Relaxed structures from a DFT study of C on As's site next to O on As's site in AlAs (F-43m)

They can include metastable forms and reference structures, such as a clean host or a free molecule. Learned potentials proposed many of the starting structures, and made any amorphous part.

A periodic cell (Al128As126CO), relaxed in HSE06:
256
Lattice="-11.3649 11.3649 11.3649 11.3649 -11.3649 11.3649 11.3649 11.3649 -11.3649" pbc="T T T"
Al 11.32 9.094 -9.094
As 10.02 9.948 -7.191
As 7.111 12.79 -7.103
O 13.122 6.754 -6.755
Al 11.731 5.825 -5.826
Al 14.056 8.17 -5.842
Al 5.692 5.692 -5.692
Al 17.068 5.659 -5.659
Al 8.596 8.509 -5.748
Al 5.695 11.363 -5.682
As 10.093 7.095 -4.391
As 12.787 9.812 -4.392
As 7.13 4.28 -4.281
As 12.827 4.269 -4.269
As 4.269 7.107 -4.267
As 15.604 7.064 -4.279
As 7.158 9.93 -4.304
As 4.268 12.791 -4.254
As 9.959 12.768 -4.278
As 7.093 15.629 -4.25
Al 5.7 2.852 -2.852
Al 11.365 2.856 -2.857
Al 8.607 5.696 -2.921
Al 5.714 8.527 -2.866
Al 11.372 8.527 -2.859
Al 17.062 2.829 -2.829
Al 2.845 5.683 -2.844
Al 14.231 5.657 -2.811
Al 2.841 11.392 -2.818
Al 8.53 11.367 -2.848
Al 5.664 14.226 -2.819
Al 2.821 17.106 -2.796
As 7.154 7.096 -1.471
As 1.431 1.396 -1.396
As 7.093 1.419 -1.419
As 12.781 1.428 -1.429
As 18.483 1.411 -1.412
As 15.645 4.242 -1.395
As 4.272 4.263 -1.429
As 9.949 4.27 -1.432
As 12.787 7.099 -1.426
As 4.278 9.946 -1.435
As 9.949 9.941 -1.429
As 1.425 12.831 -1.378
As 7.098 12.791 -1.425
As 4.23 15.654 -1.393
As 1.433 18.56 -1.355
Al 5.643 0.004 -0.004
Al 11.353 0.003 -0.003
Al 17.047 -0.001 0
Al 2.857 2.827 -0.003
Al 8.514 2.843 -0.009
Al 14.201 2.834 0.011
Al 0.008 5.683 0.003
Al 5.71 5.682 -0.029
Al 11.365 5.685 0.001
Al 2.85 8.526 -0.01
Al 8.527 8.522 -0.008
Al 14.203 8.518 0.001
Al 5.675 11.376 -0.001
Al 8.49 14.233 0.004
Al 0.028 17.087 -0.003
Al 0.252 -0.148 0.148
Al 2.821 14.285 0.08
Al 5.532 17.114 0.094
Al 2.553 20.156 0.24
C 1.385 -1.341 1.341
As 7.059 -1.428 1.428
As 12.781 -1.419 1.419
As 18.479 -1.415 1.414
As 4.171 1.334 1.439
As -1.344 1.368 1.383
As 9.927 1.417 1.421
As 15.627 1.417 1.428
As 7.071 4.229 1.422
As 1.423 4.254 1.415
As 12.778 4.259 1.426
As 4.276 7.099 1.401
As 9.932 7.093 1.423
As 1.419 9.944 1.415
As 7.099 9.947 1.413
As -1.416 12.794 1.424
As 4.248 12.798 1.428
As 7.048 15.67 1.423
As -1.345 18.556 1.416
As 4.023 18.549 1.542
As 1.422 15.756 1.553
Al 2.553 -0.24 2.573
Al 5.61 -2.846 2.845
Al 11.357 -2.842 2.841
Al 17.049 -2.83 2.83
Al 8.493 -0.013 2.836
Al 14.201 0.003 2.848
Al 19.902 0.037 2.813
Al -0.008 2.828 2.839
Al 5.619 2.781 2.825
Al 11.351 2.835 2.844
Al 17.05 2.845 2.842
Al -2.841 5.684 2.845
Al 2.84 5.68 2.827
Al 8.503 5.66 2.838
Al 14.203 5.684 2.844
Al -0.008 8.525 2.841
Al 5.681 8.521 2.835
Al 11.357 8.524 2.84
Al -2.838 11.372 2.842
Al 2.838 11.363 2.847
Al 8.514 11.375 2.837
Al 0.007 14.223 2.837
Al 5.656 14.231 2.844
Al -2.769 17.113 2.855
Al 2.691 17.207 3.194
As 18.479 -4.248 4.248
As 4.022 -1.542 4.181
As 1.433 1.354 4.17
As 4.252 4.251 4.25
As 7.072 -4.258 4.257
As 12.784 -4.263 4.263
As 9.934 -1.419 4.26
As 15.629 -1.418 4.264
As 7.028 1.36 4.26
As 12.782 1.429 4.273
As 9.918 4.24 4.268
As -1.421 4.262 4.262
As 15.626 4.265 4.267
As -4.267 7.105 4.267
As 1.415 7.101 4.259
As 7.098 7.098 4.259
As 12.78 7.105 4.264
As -1.433 9.941 4.271
As 4.267 9.942 4.266
As 9.938 9.951 4.259
As -4.211 12.835 4.268
As 1.422 12.79 4.266
As 7.088 12.801 4.261
As 4.239 15.643 4.3
As -1.272 15.755 4.269
Al 5.532 -0.094 5.616
Al 0.028 0.002 5.642
Al 2.821 2.795 5.623
Al 11.362 -5.687 5.687
Al 8.504 -2.845 5.672
Al 14.204 -2.835 5.687
Al 11.357 0.002 5.684
Al -2.837 2.846 5.69
Al 8.478 2.802 5.671
Al 14.204 2.855 5.699
Al -5.69 5.69 5.694
Al -0.011 5.683 5.692
Al 5.675 5.671 5.675
Al 11.354 5.673 5.682
Al -2.862 8.527 5.705
Al 2.838 8.52 5.681
Al 8.524 8.519 5.68
Al -5.655 11.394 5.683
Al 0.001 11.364 5.68
Al 5.701 11.353 5.692
Al 2.866 14.175 5.708
Al -2.758 14.285 5.668
As 7.122 -7.119 7.118
As 12.784 -7.113 7.113
As 9.937 -4.256 7.098
As 7.048 -1.424 7.06
As 12.787 -1.403 7.115
As 4.23 1.393 7.075
As 9.932 1.422 7.104
As 1.421 4.235 7.077
As 7.093 4.249 7.101
As 12.786 4.288 7.129
As -7.113 7.115 7.113
As -1.447 7.097 7.125
As 4.261 7.098 7.1
As 9.944 7.102 7.102
As -4.294 9.943 7.135
As 1.413 9.938 7.105
As 7.131 9.944 7.123
As -7.093 12.793 7.101
As -1.416 12.796 7.095
As 4.28 12.76 7.122
Al 2.821 -0.081 8.445
Al 11.37 -8.546 8.546
Al 8.532 -5.683 8.53
Al 5.655 -2.845 8.498
Al 11.36 -2.835 8.52
Al 8.49 -0.005 8.496
Al -0.004 2.834 8.515
Al 5.664 2.819 8.504
Al 11.361 2.849 8.53
Al 2.839 5.665 8.509
Al 8.528 5.675 8.519
Al -0.014 8.521 8.529
Al 5.685 8.523 8.519
Al 11.357 8.526 8.536
Al -8.508 11.368 8.538
Al -2.85 11.373 8.521
Al 2.836 11.354 8.531
Al -2.887 5.693 8.563
Al -5.746 8.54 8.584
Al 8.567 11.362 8.556
As 9.954 -7.103 9.948
As 7.088 -4.261 9.928
As 12.786 -4.257 9.938
As 4.248 -1.429 9.931
As 9.928 -1.411 9.929
As 1.425 1.377 9.898
As 7.098 1.425 9.939
As -1.433 4.261 9.943
As 4.268 4.254 9.938
As 1.417 7.092 9.936
As 7.111 7.103 9.94
As -1.438 9.943 9.948
As 4.262 9.937 9.948
As 9.959 4.278 9.962
As -4.337 7.104 10.005
As -7.194 9.925 10.031
As 10.021 9.982 9.997
Al 2.841 2.817 11.338
Al 8.537 8.552 11.328
Al 8.567 -8.556 11.367
Al 5.701 -5.692 11.376
Al 8.514 -2.838 11.355
Al -0.004 0.005 11.359
Al 5.675 0.001 11.353
Al 11.36 0.006 11.359
Al 8.53 2.848 11.363
Al -0.008 5.68 11.363
Al 5.695 5.682 11.367
Al -2.872 8.528 11.378
Al 2.836 8.516 11.362
As 7.131 -7.124 12.785
As 4.267 -4.266 12.787
As 9.938 -4.259 12.778
As 1.419 -1.415 12.786
As 7.1 -1.414 12.782
As -1.437 1.435 12.776
As 4.278 1.435 12.784
As 1.422 4.249 12.767
As 7.158 4.304 12.8
As -1.431 7.104 12.783
As 4.264 7.101 12.783
Al 5.681 -2.835 14.208
Al 2.85 0.01 14.204
Al -0.005 2.844 14.2
Al 5.714 2.866 14.203
Al -2.861 5.693 14.209
Al 2.839 5.677 14.199
As 4.276 -1.401 15.631
As 1.421 1.426 15.622
As -1.428 4.267 15.621
As 4.269 4.267 15.622
Al 2.84 -2.828 17.049
Al 0.008 -0.003 17.047
Al -2.833 2.835 17.047
Al 2.845 2.843 17.047
As 1.423 -1.415 18.475
As -1.411 1.417 18.468

A periodic cell (Al128As126CO, charge -2), relaxed in HSE06:
256
Lattice="-11.3649 11.3649 11.3649 11.3649 -11.3649 11.3649 11.3649 11.3649 -11.3649" pbc="T T T"
Al 11.303 11.187 -10.966
As 9.837 12.749 -9.823
O 11.952 10.265 -9.515
Al 11.069 9.065 -8.412
Al 8.702 11.168 -8.234
As 12.674 7.33 -7.251
As 7.172 7.201 -7.083
C 9.888 10.007 -7.107
As 7.122 12.737 -7.089
Al 8.771 8.812 -5.954
Al 11.108 11.158 -5.989
Al 11.375 5.814 -5.768
Al 5.734 5.745 -5.697
Al 14.178 8.542 -5.732
Al 5.682 11.372 -5.659
Al 8.514 14.182 -5.673
Al 5.68 17.047 -5.674
As 9.924 7.212 -4.366
As 12.695 9.97 -4.375
As 9.959 12.708 -4.351
As 7.111 4.284 -4.273
As 12.77 4.331 -4.321
As 18.465 4.259 -4.253
As 4.264 7.101 -4.257
As 7.167 9.93 -4.341
As 4.249 12.795 -4.247
Al 11.374 2.89 -2.878
Al 14.203 5.699 -2.859
Al 8.545 5.755 -2.914
Al 5.73 8.538 -2.892
Al 11.372 8.54 -2.896
Al 8.518 11.369 -2.884
Al 17.046 2.836 -2.831
Al 5.696 2.855 -2.841
Al 2.851 5.665 -2.828
Al 2.835 11.376 -2.825
Al 5.675 14.218 -2.834
Al 2.831 17.153 -2.735
As 9.948 4.313 -1.461
As 7.136 1.443 -1.43
As 12.78 1.447 -1.438
As 18.456 1.411 -1.402
As 4.25 4.233 -1.404
As 15.618 4.27 -1.426
As 1.424 7.091 -1.409
As 7.105 7.104 -1.434
As 12.781 7.123 -1.438
As 4.287 9.943 -1.443
As 9.939 9.942 -1.444
As 1.415 12.807 -1.406
As 7.107 12.785 -1.43
As 4.263 15.644 -1.41
As 1.369 1.244 -1.222
As 1.529 18.656 -1.237
Al 5.69 0.038 -0.011
Al 11.369 0.014 -0.004
Al 2.854 2.767 0.033
Al 14.206 2.847 0.003
Al 8.54 2.877 -0.022
Al 0.009 5.654 0.02
Al 5.686 5.667 -0.009
Al 11.368 5.703 -0.012
Al 17.041 5.684 0.004
Al 2.863 8.52 -0.011
Al 8.525 8.529 -0.013
Al 5.685 11.373 -0.004
Al 11.358 11.351 -0.016
Al 2.833 14.242 0.017
Al 17.078 -0.015 0.058
Al 19.869 2.801 0.054
Al 0.028 17.195 0.06
As 12.783 -1.422 1.423
As 4.151 1.264 1.449
As 9.947 1.439 1.415
As 15.618 1.42 1.429
As 1.412 4.217 1.428
As 7.073 4.226 1.426
As 12.782 4.274 1.421
As 18.451 4.262 1.433
As 4.267 7.091 1.422
As 9.93 7.098 1.424
As 1.433 9.948 1.406
As 7.101 9.945 1.423
As 12.783 9.944 1.423
As 4.263 12.801 1.421
As 9.952 12.774 1.424
As 1.415 15.678 1.43
As 18.518 -1.393 1.508
As -1.384 18.628 1.506
Al 2.461 -0.631 2.254
Al 17.06 -2.84 2.84
Al 8.519 -0.003 2.829
Al 5.601 2.746 2.795
Al 11.363 2.853 2.85
Al 2.835 5.646 2.828
Al -2.831 5.663 2.849
Al 8.501 5.663 2.841
Al 0.012 8.519 2.826
Al 5.685 8.516 2.846
Al 11.359 8.52 2.847
Al 2.846 11.374 2.84
Al 8.518 11.368 2.849
Al -0.004 14.243 2.835
Al 5.668 14.239 2.849
Al -2.826 17.134 2.835
Al 2.796 17.17 2.831
Al 5.682 -2.853 2.87
Al 11.367 -2.853 2.853
Al 14.202 0.002 2.86
Al 0.014 2.751 2.867
Al 17.069 2.804 2.86
Al 14.21 5.683 2.85
As 4.139 -1.423 4.122
As 1.408 1.141 4.068
As 7.083 1.404 4.245
As 4.223 4.191 4.244
As 1.423 7.09 4.249
As -1.406 9.952 4.243
As -1.418 15.674 4.246
As 4.227 15.688 4.243
As 7.131 -4.268 4.276
As 12.779 -4.284 4.289
As 9.95 -1.415 4.268
As 15.623 -1.421 4.272
As 12.786 1.443 4.285
As -1.417 4.23 4.258
As 9.94 4.27 4.279
As 15.636 4.251 4.267
As -4.257 7.099 4.262
As 7.094 7.088 4.279
As 12.786 7.106 4.276
As 4.269 9.948 4.268
As 9.94 9.944 4.277
As -4.264 12.799 4.268
As 1.423 12.806 4.25
As 7.095 12.799 4.272
Al 2.748 2.657 5.537
Al 5.591 -0.045 5.579
Al 5.681 -5.672 5.685
Al 11.373 -5.722 5.73
Al 8.533 -2.845 5.697
Al 14.206 -2.84 5.691
Al 11.362 0.014 5.698
Al 8.501 2.829 5.673
Al 14.198 2.878 5.722
Al 5.649 5.635 5.662
Al 0 5.652 5.665
Al 11.359 5.698 5.714
Al -2.819 8.523 5.666
Al 2.837 8.515 5.673
Al 8.526 8.516 5.71
Al -5.684 11.374 5.7
Al 0.011 11.377 5.673
Al 5.692 11.367 5.702
Al -2.828 14.24 5.666
Al 2.839 14.242 5.669
Al 8.532 14.194 5.711
As 1.428 4.179 7.024
As 9.949 -4.276 7.128
As 4.244 -4.245 7.079
As 7.068 -1.41 7.059
As 12.782 -1.417 7.116
As 4.233 1.39 7.052
As 9.943 1.447 7.12
As -4.261 4.262 7.106
As 7.096 4.258 7.103
As -7.098 7.109 7.115
As -1.405 7.093 7.09
As 4.251 7.084 7.089
As 1.429 9.949 7.101
As 7.118 9.947 7.14
As -4.227 9.951 7.084
As -7.113 12.782 7.139
As -1.408 12.806 7.087
As 4.253 12.801 7.098
As 9.951 12.765 7.142
As 12.776 -7.166 7.176
As 12.799 4.326 7.166
As 9.963 7.129 7.155
Al 2.779 -0.026 8.441
Al -0.008 2.779 8.45
Al 8.532 -5.71 8.55
Al 5.672 -2.838 8.502
Al 11.368 -2.846 8.54
Al 8.498 0.004 8.501
Al 5.653 2.816 8.485
Al 2.822 5.627 8.473
Al -2.824 5.672 8.518
Al 8.518 5.688 8.536
Al -5.638 8.519 8.505
Al 0.005 8.519 8.516
Al 5.666 8.514 8.524
Al -2.821 11.379 8.516
Al 2.849 11.373 8.532
Al 11.383 -8.633 8.646
Al 11.358 2.889 8.555
Al 11.401 8.534 8.622
Al -8.522 11.348 8.599
Al 8.558 11.347 8.599
As 7.096 -4.263 9.939
As 4.236 -1.408 9.907
As 9.929 -1.413 9.937
As 1.412 1.4 9.92
As 7.1 1.439 9.935
As -1.4 4.223 9.909
As 4.248 4.241 9.925
As -4.232 7.095 9.94
As 1.427 7.076 9.918
As 7.077 7.098 9.948
As -7.011 9.944 9.911
As -1.409 9.946 9.941
As 9.94 -7.148 9.987
As 9.972 4.342 9.996
As 4.273 9.949 9.965
As 9.973 9.934 10.062
Al 5.667 0.007 11.341
Al 2.828 2.823 11.347
Al 0.002 5.659 11.345
Al 2.84 -2.832 11.352
Al 8.519 -2.844 11.363
Al 11.356 0.01 11.364
Al -2.827 2.829 11.357
Al 8.528 2.878 11.362
Al -5.656 5.677 11.367
Al 5.66 5.671 11.358
Al -2.837 8.53 11.373
Al 2.836 8.512 11.357
Al 8.479 8.511 11.402
Al -8.378 8.854 11.657
As 4.256 -4.253 12.786
As 9.943 -4.268 12.782
As 7.093 -1.413 12.776
As 4.264 1.429 12.785
As 9.939 1.439 12.784
As -4.235 4.251 12.787
As 1.422 4.25 12.785
As 7.115 4.298 12.793
As -7.042 7.094 12.778
As -1.408 7.09 12.779
As 4.253 7.101 12.79
As -4.265 9.943 12.783
Al 5.684 -2.838 14.21
Al 2.844 0.002 14.21
Al 8.517 0.012 14.202
Al 0.007 2.829 14.214
Al 5.69 2.864 14.206
Al -2.825 5.675 14.217
Al 2.84 5.677 14.213
As 4.264 -1.417 15.637
As 1.432 1.421 15.646
As -1.41 4.245 15.646
As 4.283 4.288 15.644
Al 2.84 -2.832 17.071
Al 0.009 -0.009 17.073
Al 2.859 2.849 17.072
As 1.424 -1.419 18.505

A periodic cell (Al128As126CO), relaxed in DD-r2SCAN (12.1% exact exchange):
256
Lattice="-11.335 11.335 11.335 11.335 -11.335 11.335 11.335 11.335 -11.335" pbc="T T T"
Al 11.301 9.061 -9.061
As 9.999 9.918 -7.17
As 7.098 7.097 -7.097
As 7.095 12.754 -7.083
O 13.087 6.738 -6.738
Al 11.697 5.811 -5.811
Al 14.02 8.153 -5.825
Al 5.679 5.676 -5.676
Al 8.574 8.487 -5.731
Al 5.682 11.332 -5.666
As 10.066 7.076 -4.376
As 12.755 9.787 -4.376
As 7.113 4.268 -4.268
As 12.794 4.259 -4.259
As 15.563 7.047 -4.268
As 4.26 7.088 -4.254
As 7.141 9.903 -4.291
As 4.259 12.757 -4.242
As 7.077 15.587 -4.237
Al 8.585 5.68 -2.91
Al 5.7 8.504 -2.857
Al 5.687 2.844 -2.843
Al 11.338 2.849 -2.849
Al 17.018 2.821 -2.82
Al 14.194 5.642 -2.804
Al 2.839 5.667 -2.835
Al 11.344 8.503 -2.849
Al 8.51 11.336 -2.839
Al 2.836 11.36 -2.81
Al 5.652 14.188 -2.811
Al 2.816 17.06 -2.788
As 7.137 7.077 -1.465
As 1.429 1.391 -1.39
As 7.076 1.415 -1.415
As 12.749 1.424 -1.424
As 18.436 1.407 -1.407
As 15.605 4.231 -1.392
As 4.263 4.252 -1.424
As 9.925 4.258 -1.427
As 12.755 7.079 -1.42
As 4.269 9.919 -1.43
As 9.925 9.914 -1.424
As 1.423 12.795 -1.374
As 7.081 12.757 -1.42
As 4.221 15.612 -1.389
As 1.431 18.508 -1.352
Al 5.631 0.003 -0.003
Al 11.326 0.002 -0.002
Al 17.005 -0.001 0.002
Al 2.851 2.819 -0.002
Al 8.494 2.835 -0.007
Al 14.166 2.826 0.012
Al 0.01 5.667 0.004
Al 5.696 5.666 -0.027
Al 11.338 5.669 0.002
Al 2.844 8.502 -0.009
Al 8.506 8.499 -0.006
Al 14.168 8.495 0.003
Al 5.663 11.345 0
Al 8.47 14.194 0.006
Al 0.03 17.041 -0.001
Al 0.249 -0.149 0.149
Al 2.816 14.244 0.08
Al 5.521 17.067 0.093
Al 2.551 20.1 0.238
C 1.385 -1.34 1.34
As 7.043 -1.426 1.426
As 12.75 -1.416 1.416
As 18.432 -1.412 1.412
As 4.164 1.332 1.436
As -1.341 1.366 1.382
As 9.903 1.412 1.419
As 15.588 1.412 1.425
As 1.421 4.243 1.412
As 7.056 4.218 1.419
As 12.747 4.247 1.424
As 4.266 7.08 1.399
As 9.908 7.074 1.421
As 1.418 9.917 1.413
As 7.083 9.921 1.411
As -1.41 12.759 1.421
As 4.239 12.764 1.426
As 7.032 15.627 1.421
As -1.336 18.505 1.418
As 1.42 15.711 1.548
As 4.017 18.497 1.538
Al 2.551 -0.237 2.571
Al 5.598 -2.839 2.839
Al 11.33 -2.835 2.835
Al 17.006 -2.824 2.824
Al 8.473 -0.014 2.83
Al 14.166 0.002 2.841
Al 19.852 0.034 2.808
Al -0.005 2.821 2.832
Al 5.607 2.774 2.819
Al 11.324 2.827 2.838
Al 17.008 2.837 2.835
Al 8.483 5.645 2.832
Al -2.831 5.669 2.839
Al 2.835 5.665 2.822
Al 14.168 5.668 2.838
Al -0.006 8.501 2.834
Al 5.669 8.498 2.829
Al 11.329 8.501 2.834
Al -2.829 11.342 2.836
Al 2.833 11.332 2.84
Al 8.494 11.344 2.831
Al 0.009 14.184 2.832
Al 5.642 14.193 2.839
Al -2.761 17.066 2.848
Al 2.685 17.161 3.183
As 7.056 -4.247 4.247
As 4.017 -1.538 4.173
As 1.431 1.352 4.162
As 4.243 4.24 4.24
As 1.414 7.082 4.25
As 7.081 7.079 4.25
As 9.913 9.925 4.249
As 12.753 -4.253 4.253
As 9.91 -1.416 4.25
As 15.59 -1.415 4.254
As 7.013 1.356 4.25
As 12.751 1.424 4.262
As 9.894 4.228 4.257
As -1.415 4.251 4.252
As 15.588 4.253 4.257
As -4.254 7.086 4.256
As 12.749 7.085 4.254
As -1.427 9.914 4.261
As 4.258 9.915 4.256
As -4.198 12.8 4.258
As 1.42 12.755 4.256
As 7.071 12.767 4.251
As 4.228 15.603 4.289
As -1.269 15.711 4.259
Al 5.521 -0.093 5.603
Al 0.029 0.001 5.63
Al 2.816 2.788 5.611
Al 5.689 -5.691 5.691
Al 11.334 -5.673 5.673
Al 8.484 -2.838 5.658
Al 14.169 -2.828 5.673
Al 11.329 0.001 5.671
Al -2.827 2.838 5.676
Al 8.458 2.795 5.658
Al 14.168 2.847 5.685
Al -5.673 5.674 5.68
Al -0.009 5.667 5.678
Al 5.662 5.655 5.661
Al 11.326 5.658 5.668
Al -2.852 8.504 5.69
Al 2.833 8.497 5.668
Al 8.504 8.496 5.666
Al 0.003 11.333 5.666
Al 5.687 11.324 5.678
Al -5.639 11.362 5.669
Al 2.859 14.139 5.693
Al -2.75 14.246 5.655
As 7.032 -1.421 7.043
As 7.104 -7.1 7.1
As 12.752 -7.095 7.095
As 9.913 -4.246 7.08
As 12.756 -1.4 7.097
As -1.401 1.399 7.069
As 4.221 1.389 7.058
As 9.908 1.417 7.086
As 1.42 4.224 7.06
As 7.077 4.238 7.083
As 12.755 4.275 7.111
As -7.092 7.095 7.095
As -1.441 7.078 7.107
As 4.253 7.079 7.083
As 9.92 7.083 7.084
As -4.279 9.916 7.117
As 1.412 9.912 7.088
As 7.113 9.918 7.105
As 4.27 12.727 7.104
As -7.072 12.759 7.084
As -1.41 12.762 7.078
Al 2.816 -0.079 8.426
Al 11.342 -8.525 8.525
Al 8.511 -5.668 8.508
Al 5.642 -2.838 8.477
Al 11.332 -2.829 8.499
Al 8.47 -0.006 8.476
Al -0.002 2.826 8.494
Al 5.652 2.811 8.483
Al 11.333 2.841 8.509
Al -2.877 5.678 8.541
Al 2.833 5.65 8.489
Al 8.508 5.659 8.498
Al -0.011 8.498 8.508
Al 5.673 8.5 8.499
Al 11.33 8.503 8.514
Al -8.484 11.337 8.516
Al -2.841 11.342 8.5
Al 2.831 11.324 8.509
Al 8.545 11.332 8.534
Al -5.728 8.516 8.561
As 9.929 -7.085 9.922
As 7.071 -4.25 9.903
As 12.754 -4.247 9.913
As 4.239 -1.426 9.906
As 9.904 -1.408 9.904
As 1.423 1.374 9.875
As 7.081 1.42 9.914
As -1.427 4.249 9.918
As 4.259 4.242 9.913
As 9.934 4.266 9.936
As 1.416 7.073 9.911
As 7.095 7.083 9.916
As -1.432 9.917 9.923
As 4.253 9.91 9.923
As -4.322 7.085 9.979
As -7.171 9.899 10.004
As 9.994 9.953 9.969
Al 8.545 -8.533 11.338
Al 5.687 -5.677 11.347
Al 8.494 -2.831 11.326
Al -0.002 0.004 11.33
Al 5.663 0 11.325
Al 11.333 0.005 11.331
Al 2.836 2.81 11.31
Al 8.51 2.84 11.334
Al -0.006 5.665 11.334
Al 5.682 5.666 11.338
Al -2.862 8.505 11.349
Al 2.831 8.494 11.333
Al 8.517 8.528 11.301
As 9.913 -4.248 12.746
As 7.083 -1.411 12.75
As -1.431 1.431 12.744
As 1.421 4.238 12.735
As 7.113 -7.105 12.753
As 4.258 -4.255 12.755
As 1.418 -1.412 12.754
As 4.269 1.43 12.752
As 7.141 4.291 12.767
As -1.425 7.085 12.751
As 4.255 7.081 12.75
Al 5.669 -2.829 14.172
Al 2.844 0.009 14.168
Al -0.003 2.836 14.164
Al 5.7 2.857 14.167
Al -2.851 5.677 14.173
Al 2.834 5.662 14.163
As 4.266 -1.398 15.59
As 1.419 1.422 15.582
As -1.422 4.255 15.581
As 4.26 4.255 15.582
Al 2.835 -2.821 17.005
Al 0.01 -0.003 17.003
Al -2.824 2.827 17.004
Al 2.839 2.835 17.003
As 1.421 -1.412 18.427
As -1.406 1.413 18.421
